Relaxed structures: R-3m KBiS2(10-14) on F-43m SiC(110)

3 cells of KBiS2(10-14) on 8 of SiC(110), with [20-2-1] along [001]; the film is strained by −0.1% and −0.6% in the plane and +0.3% along its normal. The learned potential PET-MAD placed the film on the substrate, for up to three pairs of terminations. DFT then relaxed up to 6 Å on each side of the interface, with the rest of the substrate held and the rest of the film rigid, and the same atoms of each slab alone.

The interface (21 Bi, 96 C, 21 K, 42 S and 96 Si atoms), relaxed in r2SCAN+rVV10:
276
Lattice="0 8.7007 0 -12.3046 0 0 0 0 51.2" pbc="T T F"
C -9.231 1.129 6.808
C -6.155 1.129 6.808
C -3.079 1.129 6.808
C -0.002 1.129 6.808
C -9.231 5.479 6.808
C -6.155 5.479 6.808
C -3.079 5.479 6.808
C -0.002 5.479 6.808
Si -10.77 1.952 7.046
Si -7.694 1.952 7.046
Si -4.618 1.952 7.046
Si -1.542 1.952 7.046
Si -10.77 6.303 7.046
Si -7.694 6.303 7.046
Si -4.618 6.303 7.046
Si -1.542 6.303 7.046
Si -9.23 0.003 8.277
Si -6.154 0.003 8.277
Si -3.077 0.003 8.277
Si -0.001 0.003 8.277
C -10.768 3.291 8.315
C -7.692 3.291 8.315
C -4.616 3.291 8.315
C -1.54 3.291 8.315
Si -9.23 4.353 8.277
Si -6.154 4.353 8.277
Si -3.077 4.353 8.277
Si -0.001 4.353 8.277
C -10.768 7.641 8.315
C -7.692 7.641 8.315
C -4.616 7.641 8.315
C -1.54 7.641 8.315
C -9.23 1.085 9.859
C -6.154 1.085 9.859
C -3.078 1.085 9.859
C -0.002 1.085 9.859
Si -10.768 2.173 9.886
Si -7.692 2.173 9.886
Si -4.616 2.173 9.886
Si -1.539 2.173 9.886
C -9.23 5.435 9.859
C -6.154 5.435 9.859
C -3.078 5.435 9.859
C -0.002 5.435 9.859
Si -10.768 6.523 9.886
Si -7.692 6.523 9.886
Si -4.616 6.523 9.886
Si -1.539 6.523 9.886
Si -9.229 0.003 11.4
Si -6.153 0.003 11.4
Si -3.077 0.003 11.4
Si -0.001 0.003 11.4
C -10.768 3.267 11.404
C -7.692 3.267 11.404
C -4.616 3.267 11.404
C -1.54 3.267 11.404
Si -9.229 4.353 11.4
Si -6.153 4.353 11.4
Si -3.077 4.353 11.4
Si -0.001 4.353 11.4
C -10.768 7.617 11.404
C -7.692 7.617 11.404
C -4.616 7.617 11.404
C -1.54 7.617 11.404
C -9.229 1.088 12.939
C -6.152 1.088 12.939
C -3.076 1.088 12.939
C 0 1.088 12.939
Si -10.767 2.175 12.939
Si -7.69 2.175 12.939
Si -4.614 2.175 12.939
Si -1.538 2.175 12.939
C -9.229 5.438 12.939
C -6.152 5.438 12.939
C -3.076 5.438 12.939
C 0 5.438 12.939
Si -10.767 6.526 12.939
Si -7.69 6.526 12.939
Si -4.614 6.526 12.939
Si -1.538 6.526 12.939
Si -9.229 0 14.477
Si -6.152 0 14.477
Si -3.076 0 14.477
Si 0 0 14.477
C -10.767 3.263 14.477
C -7.69 3.263 14.477
C -4.614 3.263 14.477
C -1.538 3.263 14.477
Si -9.229 4.35 14.477
Si -6.152 4.35 14.477
Si -3.076 4.35 14.477
Si 0 4.35 14.477
C -10.767 7.613 14.477
C -7.69 7.613 14.477
C -4.614 7.613 14.477
C -1.538 7.613 14.477
C -9.229 1.088 16.015
C -6.152 1.088 16.015
C -3.076 1.088 16.015
C 0 1.088 16.015
Si -10.767 2.175 16.015
Si -7.69 2.175 16.015
Si -4.614 2.175 16.015
Si -1.538 2.175 16.015
C -9.229 5.438 16.015
C -6.152 5.438 16.015
C -3.076 5.438 16.015
C 0 5.438 16.015
Si -10.767 6.526 16.015
Si -7.69 6.526 16.015
Si -4.614 6.526 16.015
Si -1.538 6.526 16.015
Si -9.229 0 17.553
Si -6.152 0 17.553
Si -3.076 0 17.553
Si 0 0 17.553
C -10.767 3.263 17.553
C -7.69 3.263 17.553
C -4.614 3.263 17.553
C -1.538 3.263 17.553
Si -9.229 4.35 17.553
Si -6.152 4.35 17.553
Si -3.076 4.35 17.553
Si 0 4.35 17.553
C -10.767 7.613 17.553
C -7.69 7.613 17.553
C -4.614 7.613 17.553
C -1.538 7.613 17.553
C -9.219 1.088 19.101
C -6.152 1.087 19.12
C -3.086 1.089 19.101
C 0 1.095 19.057
Si -10.758 2.17 19.072
Si -7.685 2.183 19.118
Si -4.619 2.183 19.118
Si -1.547 2.17 19.072
C -9.219 5.437 19.098
C -6.152 5.429 19.117
C -3.086 5.437 19.098
C 0 5.454 19.06
Si -10.752 6.526 19.079
Si -7.683 6.53 19.108
Si -4.622 6.53 19.108
Si -1.553 6.526 19.079
Si 0 4.338 20.544
C -10.758 3.267 20.585
C -1.547 3.267 20.586
Si -9.226 4.358 20.648
Si -3.079 4.358 20.648
C -10.756 7.619 20.588
C -1.549 7.619 20.588
Si -9.218 8.696 20.648
Si -3.087 8.696 20.648
Si 0 8.684 20.563
Si -6.153 0.004 20.685
C -7.692 3.262 20.681
C -4.613 3.262 20.681
Si -6.153 4.356 20.69
C -7.686 7.605 20.655
C -4.619 7.605 20.655
C 0 1.098 22.031
Si -10.781 2.146 22.102
Si -1.524 2.146 22.102
C 0 5.505 22.057
C -9.239 1.091 22.211
C -3.066 1.091 22.211
C -9.256 5.452 22.203
C -3.049 5.452 22.203
Si -10.765 6.558 22.15
Si -1.54 6.558 22.15
C -6.153 1.124 22.262
Si -7.712 2.177 22.264
Si -4.593 2.177 22.264
C -6.152 5.454 22.258
Si -7.705 6.543 22.251
Si -4.6 6.543 22.251
Si 0 4.204 23.266
Si 0 8.699 23.549
C -10.856 3.246 23.589
C -1.45 3.246 23.589
C -10.819 7.666 23.58
C -1.486 7.667 23.579
Si -9.357 4.327 23.707
Si -2.949 4.327 23.706
C -7.716 7.695 23.681
C -4.59 7.695 23.681
Si -9.289 8.6 23.74
Si -6.153 8.606 23.749
Si -3.017 8.6 23.741
C -7.758 3.342 23.751
C -4.548 3.343 23.75
Si -6.153 4.331 23.768
Bi 0 2.13 25.272
S -9.706 0.8 25.74
S -2.599 0.8 25.742
S -9.782 5.074 25.706
S -2.522 5.075 25.705
S -6.152 0.863 25.788
S -6.152 5.044 25.824
Bi -8.04 2.828 26.007
Bi -4.267 2.829 26.007
K -0.004 6.924 26.138
K -7.981 7.242 26.538
K -4.324 7.242 26.535
K -10.324 4.532 28.936
K -2.1 4.538 28.954
K -6.214 4.561 29.144
S -0.06 2.09 29.245
S -8.249 2.11 29.303
S -4.177 2.111 29.302
Bi -10.31 0.29 29.433
Bi -2.08 0.291 29.431
S -0.061 6.937 29.449
Bi -6.197 0.316 29.463
S -8.281 6.902 29.551
S -4.155 6.902 29.553
S -10.311 0.216 32.107
S -6.209 0.216 32.107
S -2.108 0.216 32.107
K -8.26 2.604 32.257
K -4.158 2.604 32.257
K -0.057 2.604 32.257
Bi -8.26 6.955 32.257
Bi -4.159 6.955 32.257
Bi -0.057 6.955 32.257
S -10.311 4.993 32.407
S -6.209 4.993 32.407
S -2.108 4.993 32.407
S -8.26 7 35.107
S -4.159 7 35.107
S -0.057 7 35.107
K -10.311 0.688 35.257
K -6.209 0.688 35.257
K -2.108 0.688 35.257
Bi -10.311 5.038 35.257
Bi -6.209 5.038 35.257
Bi -2.108 5.038 35.257
S -8.26 3.076 35.407
S -4.159 3.076 35.407
S -0.057 3.076 35.407
S -10.311 5.083 38.106
S -6.209 5.083 38.106
S -2.108 5.083 38.106
Bi -8.26 3.121 38.256
Bi -4.159 3.121 38.256
Bi -0.057 3.121 38.256
K -8.26 7.471 38.256
K -4.158 7.471 38.256
K -0.057 7.471 38.256
S -10.311 1.159 38.406
S -6.209 1.159 38.406
S -2.108 1.159 38.406
S -8.258 3.177 41.155
S -4.157 3.177 41.155
S -0.055 3.177 41.155
K -10.307 5.532 41.249
K -6.206 5.532 41.249
K -2.104 5.532 41.249
Bi -10.309 1.292 41.381
Bi -6.208 1.292 41.381
Bi -2.106 1.292 41.381
S -8.258 7.922 41.509
S -4.156 7.922 41.509
S -0.055 7.922 41.509
S -10.309 1.275 44.057
S -6.208 1.275 44.057
S -2.106 1.275 44.057
Bi -8.264 7.857 44.117
Bi -4.162 7.857 44.117
Bi -0.061 7.857 44.117
S -10.312 6.051 44.308
S -6.21 6.051 44.308
S -2.108 6.051 44.308
K -8.256 3.634 44.412
K -4.154 3.634 44.412
K -0.053 3.634 44.412

The strained slab of R-3m KBiS2(10-14) alone (21 Bi, 21 K and 42 S atoms), relaxed in r2SCAN+rVV10:
84
Lattice="0 8.7007 0 -12.3046 0 0 0 0 32" pbc="T T F"
K -8.261 6.501 6.864
K -4.16 6.501 6.866
K -0.058 6.502 6.861
S -10.315 4.076 6.969
S -6.213 4.076 6.969
S -2.111 4.077 6.969
S -10.312 0.156 7.223
S -6.21 0.157 7.223
S -2.109 0.156 7.223
Bi -8.277 2.262 7.169
Bi -4.175 2.262 7.169
Bi -0.073 2.263 7.169
S -8.267 2.204 9.778
S -4.165 2.203 9.778
S -0.064 2.203 9.778
Bi -10.317 0.132 9.904
Bi -6.215 0.133 9.905
Bi -2.114 0.133 9.904
K -10.316 4.587 10.019
K -6.214 4.587 10.02
K -2.113 4.587 10.02
S -8.266 6.95 10.107
S -4.164 6.951 10.107
S -0.063 6.951 10.106
S -10.319 0.273 12.86
S -6.217 0.273 12.86
S -2.116 0.273 12.86
K -8.268 2.662 13.009
K -4.167 2.662 13.009
K -0.065 2.662 13.009
Bi -8.268 7.013 13.009
Bi -4.167 7.013 13.009
Bi -0.065 7.013 13.009
S -10.319 5.051 13.159
S -6.217 5.051 13.159
S -2.116 5.051 13.159
S -8.268 7.057 15.859
S -4.167 7.057 15.859
S -0.065 7.057 15.859
K -10.319 0.745 16.009
K -6.217 0.745 16.009
K -2.116 0.745 16.009
Bi -10.319 5.096 16.009
Bi -6.217 5.096 16.009
Bi -2.116 5.096 16.009
S -8.268 3.134 16.159
S -4.167 3.134 16.159
S -0.065 3.134 16.159
S -10.319 5.14 18.858
S -6.217 5.14 18.858
S -2.116 5.14 18.858
Bi -8.268 3.179 19.008
Bi -4.167 3.179 19.008
Bi -0.065 3.179 19.008
K -8.268 7.529 19.008
K -4.167 7.529 19.008
K -0.065 7.529 19.008
S -10.319 1.217 19.158
S -6.217 1.217 19.158
S -2.116 1.217 19.158
S -8.267 3.235 21.908
S -4.165 3.235 21.908
S -0.063 3.235 21.908
K -10.315 5.589 22.002
K -6.214 5.589 22.002
K -2.112 5.589 22.002
Bi -10.317 1.35 22.133
Bi -6.216 1.35 22.133
Bi -2.114 1.35 22.133
S -8.266 7.979 22.261
S -4.165 7.979 22.261
S -0.063 7.979 22.261
S -10.317 1.333 24.809
S -6.216 1.333 24.809
S -2.114 1.333 24.809
Bi -8.272 7.915 24.869
Bi -4.17 7.915 24.869
Bi -0.069 7.915 24.869
S -10.32 6.109 25.06
S -6.218 6.109 25.06
S -2.117 6.109 25.06
K -8.264 3.692 25.164
K -4.162 3.692 25.164
K -0.061 3.692 25.164
